Relaxed structures from a DFT study of H2 adsorbed on hydroxylated β-Ga2O3(010), with 5.8 terminal OH and 5.8 bridging OH per nm²

They can include metastable forms and reference structures, such as a clean host or a free molecule. Learned potentials proposed many of the starting structures, and made any amorphous part.

A slab (Ga48H34O88), relaxed in r2SCAN+rVV10 with the first 64 atoms held:
170
Lattice="11.595 0 0 -2.9132 11.8541 0 0 0 29" pbc="T T F"
H 0.086 2.013 5
H 5.877 2.017 5.003
H 3.481 5.823 5.08
H 9.279 5.826 5.08
H 0.776 6.104 5.14
H 6.575 6.106 5.142
H 3.143 9.469 5.338
H 8.938 9.467 5.337
O 2.661 6.245 5.365
O 8.458 6.245 5.366
O -0.102 5.953 5.536
O 5.697 5.956 5.538
O 2.764 10.25 5.752
O 8.56 10.249 5.751
O -0.211 1.915 5.909
O 5.583 1.913 5.912
H -0.789 7.461 6.334
H 5.008 7.463 6.335
H 4.661 0.448 6.402
H 10.461 0.448 6.402
H -1.98 11.414 6.382
H 3.818 11.414 6.382
H 4.384 3.201 6.571
H 10.173 3.206 6.567
Ga 0.117 4.928 7.009
Ga 5.914 4.929 7.009
Ga 2.827 6.977 6.999
Ga 8.624 6.977 7
O 1.466 0.061 7.066
O 7.263 0.061 7.067
O -1.32 7.886 7.054
O 4.476 7.888 7.054
O 1.3 11.826 7.138
O 7.098 11.827 7.137
O 1.547 3.789 7.156
O 7.344 3.789 7.156
O 4.306 3.982 7.152
O 10.102 3.982 7.155
O 1.374 8.075 7.207
O 7.172 8.075 7.207
Ga 1.709 9.922 7.244
Ga 7.506 9.922 7.244
Ga 1.116 1.959 7.26
Ga 6.912 1.959 7.261
Ga 2.921 4.041 8.534
Ga 8.717 4.042 8.535
Ga 4.236 1.048 8.644
Ga 10.034 1.049 8.644
O 2.686 2.036 8.598
O 8.483 2.036 8.598
O 0.06 5.902 8.586
O 5.857 5.903 8.587
O 2.857 5.961 8.554
O 8.654 5.961 8.554
Ga -0.029 7.827 8.558
Ga 5.768 7.827 8.558
O 0.17 9.835 8.603
O 5.967 9.835 8.604
Ga -1.381 10.825 8.586
Ga 4.416 10.825 8.587
O 2.834 9.941 8.747
O 8.632 9.941 8.747
O 0.025 1.931 8.768
O 5.823 1.93 8.769
O 4.151 3.978 10.047
O 9.947 3.979 10.048
O -1.293 7.88 10.04
O 4.504 7.88 10.04
O 1.541 3.846 10.132
O 7.339 3.848 10.133
Ga -0.035 4.837 10.067
Ga 5.762 4.838 10.069
Ga 2.897 7.002 10.073
Ga 8.694 7.002 10.074
O 1.33 8.014 10.14
O 7.128 8.014 10.14
O 4.276 0.048 10.188
O 10.072 0.048 10.188
Ga 1.329 1.868 10.22
Ga 7.127 1.868 10.22
Ga 1.55 9.992 10.213
Ga 7.347 9.992 10.213
O -1.401 11.813 10.157
O 4.396 11.813 10.158
Ga 2.984 4.04 11.561
Ga 8.781 4.043 11.561
O 0.049 5.902 11.567
O 5.847 5.902 11.569
O 2.814 5.958 11.59
O 8.613 5.961 11.594
Ga -0.127 7.819 11.565
Ga 5.67 7.819 11.566
O 0.09 9.799 11.648
O 5.887 9.8 11.648
Ga 4.354 1.065 11.732
Ga 10.15 1.065 11.733
O 0.172 1.921 11.742
O 5.97 1.924 11.743
O 2.777 2.059 11.658
O 8.573 2.061 11.659
O 2.707 9.941 11.748
O 8.504 9.94 11.746
Ga -1.478 10.813 11.714
Ga 4.319 10.813 11.715
O 4.293 4.008 13.001
O 10.089 4.005 12.999
O -1.412 7.844 13.022
O 4.383 7.841 13.02
Ga 0.082 4.89 13.084
Ga 5.879 4.896 13.091
Ga 2.8 6.952 13.136
Ga 8.597 6.961 13.138
O 1.637 3.907 13.166
O 7.434 3.912 13.174
O 1.248 7.944 13.164
O 7.04 7.942 13.165
Ga 1.444 9.959 13.233
Ga 7.236 9.958 13.231
O 4.264 0.033 13.252
O 10.059 0.032 13.253
Ga 1.408 1.895 13.258
Ga 7.206 1.897 13.259
O -1.437 11.827 13.265
O 4.359 11.829 13.265
Ga 3.21 3.993 14.514
Ga 9.009 3.991 14.514
Ga -0.29 7.848 14.529
Ga 5.496 7.849 14.536
O 0.018 1.966 14.64
O 5.816 1.967 14.644
O 2.779 2.165 14.636
O 8.578 2.163 14.634
O 0.105 5.947 14.605
O 5.901 5.952 14.617
O 0.041 9.696 14.581
O 5.831 9.695 14.581
O 2.851 5.882 14.674
O 8.659 5.888 14.677
O 2.735 9.896 14.749
O 8.534 9.887 14.732
Ga 4.207 1.024 14.818
Ga 10.005 1.021 14.821
Ga -1.411 10.795 14.807
Ga 4.389 10.803 14.81
H -0.041 2.745 15.225
H 5.754 2.747 15.225
H -0.346 5.464 15.337
H 5.443 5.461 15.341
H 3.386 6.399 15.352
H 9.187 6.386 15.363
H 2.2 10.324 15.461
H 8.002 10.29 15.459
O 4.533 4.043 15.869
O 10.328 4.042 15.87
O -1.327 7.524 16.033
O 4.396 7.524 16.004
H 3.948 8.304 16.347
O 1.513 11.846 16.283
O 7.319 11.847 16.287
O -1.25 11.515 16.446
O 4.557 11.539 16.441
H 7.574 7.848 16.516
H -1.642 8.309 16.49
H 0.837 0.069 16.735
H 6.648 0.1 16.729
H 0.637 11.688 16.679
H 6.445 11.691 16.687
H 4.23 4.015 16.78
H 10.025 4.009 16.781
H 6.925 7.848 16.884

A slab (Ga48H34O88), relaxed in r2SCAN+rVV10 with the first 64 atoms held:
170
Lattice="11.595 0 0 -2.9132 11.8541 0 0 0 29" pbc="T T F"
H 0.086 2.013 5
H 5.877 2.017 5.003
H 3.481 5.823 5.08
H 9.279 5.826 5.08
H 0.776 6.104 5.14
H 6.575 6.106 5.142
H 3.143 9.469 5.338
H 8.938 9.467 5.337
O 2.661 6.245 5.365
O 8.458 6.245 5.366
O -0.102 5.953 5.536
O 5.697 5.956 5.538
O 2.764 10.25 5.752
O 8.56 10.249 5.751
O -0.211 1.915 5.909
O 5.583 1.913 5.912
H -0.789 7.461 6.334
H 5.008 7.463 6.335
H 4.661 0.448 6.402
H 10.461 0.448 6.402
H -1.98 11.414 6.382
H 3.818 11.414 6.382
H 4.384 3.201 6.571
H 10.173 3.206 6.567
Ga 0.117 4.928 7.009
Ga 5.914 4.929 7.009
Ga 2.827 6.977 6.999
Ga 8.624 6.977 7
O 1.466 0.061 7.066
O 7.263 0.061 7.067
O -1.32 7.886 7.054
O 4.476 7.888 7.054
O 1.3 11.826 7.138
O 7.098 11.827 7.137
O 1.547 3.789 7.156
O 7.344 3.789 7.156
O 4.306 3.982 7.152
O 10.102 3.982 7.155
O 1.374 8.075 7.207
O 7.172 8.075 7.207
Ga 1.709 9.922 7.244
Ga 7.506 9.922 7.244
Ga 1.116 1.959 7.26
Ga 6.912 1.959 7.261
Ga 2.921 4.041 8.534
Ga 8.717 4.042 8.535
Ga 4.236 1.048 8.644
Ga 10.034 1.049 8.644
O 2.686 2.036 8.598
O 8.483 2.036 8.598
O 0.06 5.902 8.586
O 5.857 5.903 8.587
O 2.857 5.961 8.554
O 8.654 5.961 8.554
Ga -0.029 7.827 8.558
Ga 5.768 7.827 8.558
O 0.17 9.835 8.603
O 5.967 9.835 8.604
Ga -1.381 10.825 8.586
Ga 4.416 10.825 8.587
O 2.834 9.941 8.747
O 8.632 9.941 8.747
O 0.025 1.931 8.768
O 5.823 1.93 8.769
O 4.15 3.978 10.048
O 9.948 3.979 10.047
O -1.293 7.879 10.04
O 4.504 7.881 10.04
O 1.542 3.847 10.133
O 7.339 3.847 10.133
Ga -0.035 4.838 10.068
Ga 5.762 4.837 10.068
Ga 2.897 7.002 10.073
Ga 8.694 7.002 10.073
O 1.33 8.014 10.139
O 7.128 8.015 10.139
O 4.276 0.048 10.188
O 10.073 0.049 10.188
Ga 1.329 1.869 10.22
Ga 7.128 1.868 10.22
Ga 1.55 9.992 10.213
Ga 7.347 9.993 10.213
O -1.401 11.814 10.158
O 4.396 11.813 10.158
Ga 2.984 4.042 11.563
Ga 8.782 4.042 11.561
O 0.049 5.901 11.569
O 5.846 5.903 11.567
O 2.814 5.959 11.592
O 8.611 5.96 11.592
Ga -0.127 7.818 11.564
Ga 5.671 7.82 11.564
O 0.09 9.799 11.649
O 5.888 9.801 11.648
Ga 4.354 1.064 11.732
Ga 10.152 1.065 11.733
O 0.173 1.923 11.744
O 5.97 1.922 11.743
O 2.777 2.06 11.659
O 8.574 2.06 11.659
O 2.707 9.938 11.746
O 8.505 9.942 11.746
Ga -1.477 10.814 11.714
Ga 4.319 10.812 11.714
O 4.291 4.009 13.003
O 10.088 4.009 13.002
O -1.414 7.843 13.019
O 4.383 7.845 13.019
Ga 0.082 4.891 13.088
Ga 5.878 4.894 13.085
Ga 2.8 6.955 13.138
Ga 8.595 6.958 13.136
O 1.638 3.911 13.173
O 7.433 3.91 13.17
O 1.245 7.942 13.165
O 7.042 7.946 13.159
Ga 1.443 9.956 13.232
Ga 7.24 9.959 13.232
O 4.265 0.029 13.25
O 10.063 0.033 13.254
Ga 1.412 1.897 13.259
Ga 7.207 1.894 13.259
O -1.437 11.828 13.266
O 4.361 11.826 13.265
Ga 3.211 3.995 14.522
Ga 9 3.995 14.512
Ga -0.298 7.848 14.529
Ga 5.5 7.849 14.528
O 0.021 1.973 14.643
O 5.821 1.962 14.644
O 2.788 2.162 14.631
O 8.578 2.164 14.633
O 0.105 5.947 14.614
O 5.908 5.954 14.606
O 0.039 9.694 14.584
O 5.838 9.695 14.584
O 2.86 5.89 14.68
O 8.652 5.891 14.675
O 2.738 9.89 14.742
O 8.536 9.889 14.74
Ga 4.212 1.019 14.816
Ga 10.008 1.026 14.819
Ga -1.408 10.799 14.81
Ga 4.39 10.798 14.809
H 5.751 2.747 15.22
H -0.041 2.756 15.221
H -0.364 5.464 15.335
H 5.455 5.462 15.332
H 3.396 6.4 15.359
H 9.185 6.396 15.358
H 2.204 10.306 15.461
H 8.002 10.305 15.459
O 4.556 4.041 15.857
O 10.313 4.048 15.871
O -1.35 7.517 16.024
O 4.445 7.517 16.021
O 1.516 11.844 16.283
O 7.321 11.851 16.285
H -1.736 8.298 16.43
H 4.056 8.297 16.427
O -1.252 11.538 16.441
O 4.558 11.529 16.443
H 0.826 0.073 16.73
H 6.65 0.094 16.729
H 0.642 11.69 16.683
H 6.446 11.693 16.683
H 1.697 3.507 16.751
H 4.258 4.04 16.769
H 10.009 4.009 16.782
H 1.505 4.229 16.753
